Relaxed surfaces of TiV2O7 (Pa-3)

Miller indices refer to the conventional cell with roughly a = 8.6 Å. A slab's termination, or an adsorbate's site, needn't be the most stable one. Unless it was free, the lattice is the bulk crystal's, which may come from another functional.

A (100) slab (28 O, 4 Ti and 8 V atoms), relaxed in r2SCAN+U with the first 24 atoms held:
40
Lattice="8.5756 0 0 0 8.5756 0 0 0 24.2441" pbc="T T F"
Ti 0 0 8.728
O 4.288 0 8.728
O 0 4.288 8.728
Ti 4.288 4.288 8.728
O 5.947 3.443 9.279
O 6.916 7.731 9.279
O 8.025 1.66 9.573
O 4.839 5.947 9.573
V 7.557 3.269 9.747
V 5.306 7.557 9.747
O 3.443 3.737 10.388
O 0.845 8.025 10.388
O 7.731 3.737 11.356
O 5.132 8.025 11.356
V 3.269 3.269 11.997
V 1.018 7.557 11.997
O 3.737 1.66 12.171
O 0.551 5.947 12.171
O 1.66 3.443 12.465
O 2.628 7.731 12.465
O 0 0 13.016
Ti 4.288 0 13.016
Ti 0 4.288 13.016
O 4.288 4.288 13.016
O 3.459 0.61 6.204
O 0.83 4.9 6.204
V 3.236 1.066 7.691
V 1.052 5.354 7.692
O 3.839 2.722 7.822
O 0.451 7.01 7.825
O 1.508 0.897 8.057
O 2.78 5.185 8.057
O 5.795 0.896 13.688
O 7.069 5.185 13.688
O 8.126 2.721 13.921
O 4.738 7.008 13.92
V 7.524 1.066 14.053
V 5.34 5.354 14.053
O 7.747 0.61 15.541
O 5.118 4.899 15.541
